Relaxed crystal structures

Ti3AlN (Pm-3m), relaxed in PBE:
{"group": "Pm-3m", "cell": {"a": 4.127}, "sites": [["Ti", "3c", 0, 0.5, 0.5], ["Al", "1a", 0, 0, 0], ["N", "1b", 0.5, 0.5, 0.5]]}

Sc3SiN (Pm-3m), relaxed in PBE:
{"group": "Pm-3m", "cell": {"a": 4.341}, "sites": [["Sc", "3c", 0, 0.5, 0.5], ["Si", "1a", 0, 0, 0], ["N", "1b", 0.5, 0.5, 0.5]]}

MgTi3N (Pm-3m), relaxed in PBE:
{"group": "Pm-3m", "cell": {"a": 4.193}, "sites": [["Ti", "3c", 0, 0.5, 0.5], ["Mg", "1a", 0, 0, 0], ["N", "1b", 0.5, 0.5, 0.5]]}

LiTi3N (Pm-3m), relaxed in PBE:
{"group": "Pm-3m", "cell": {"a": 4.137}, "sites": [["Ti", "3c", 0, 0.5, 0.5], ["Li", "1a", 0, 0, 0], ["N", "1b", 0.5, 0.5, 0.5]]}

Sc3MgN (Pm-3m), relaxed in PBE:
{"group": "Pm-3m", "cell": {"a": 4.522}, "sites": [["Sc", "3c", 0, 0.5, 0.5], ["Mg", "1a", 0, 0, 0], ["N", "1b", 0.5, 0.5, 0.5]]}
